Relaxed crystal structures

CsSb2S4 (P-1), relaxed in r2SCAN+rVV10:
{"group": "P-1", "cell": {"a": 6.383, "b": 6.738, "c": 9.598, "alpha": 80.46, "beta": 88.55, "gamma": 75.43}, "sites": [["Cs", "2i", 0.177, 0.1653, 0.0667], ["Sb", "2i", 0.1612, 0.1842, 0.5468], ["Sb", "2i", 0.4195, 0.5952, 0.6763], ["S", "2i", 0.0863, 0.4779, 0.7154], ["S", "2i", 0.2068, 0.8445, 0.4072], ["S", "2i", 0.3142, 0.928, 0.7644], ["S", "2i", 0.4084, 0.577, 0.0759]]}

LaSbS3 (P21/c), relaxed in r2SCAN+rVV10:
{"group": "P2_1/c", "cell": {"a": 7.323, "b": 7.529, "c": 10.049, "beta": 111.98}, "sites": [["La", "4e", 0.0399, 0.2451, 0.1615], ["Sb", "4e", 0.4113, 0.6477, 0.6923], ["S", "4e", 0.1548, 0.6217, 0.1378], ["S", "4e", 0.2388, 0.052, 0.9913], ["S", "4e", 0.285, 0.5125, 0.858]]}

YSbS3 (P21/c), relaxed in r2SCAN+rVV10:
{"group": "P2_1/c", "cell": {"a": 7.646, "b": 6.958, "c": 9.996, "beta": 110.78}, "sites": [["Y", "4e", 0.0095, 0.2243, 0.1418], ["Sb", "4e", 0.399, 0.6613, 0.706], ["S", "4e", 0.1372, 0.6095, 0.1454], ["S", "4e", 0.2404, 0.0538, 1.0044], ["S", "4e", 0.2622, 0.4976, 0.8584]]}

CdAlSbS (Pca21), relaxed in r2SCAN+rVV10:
{"group": "Pca2_1", "cell": {"a": 7.344, "b": 8.308, "c": 7.002}, "sites": [["Al", "4a", 0.0619, 0.1414, 0], ["Cd", "4a", 0.0925, 0.6346, 0.0505], ["Sb", "4a", 0.0994, 0.1228, 0.3747], ["S", "4a", 0.0767, 0.6211, 0.4203]]}
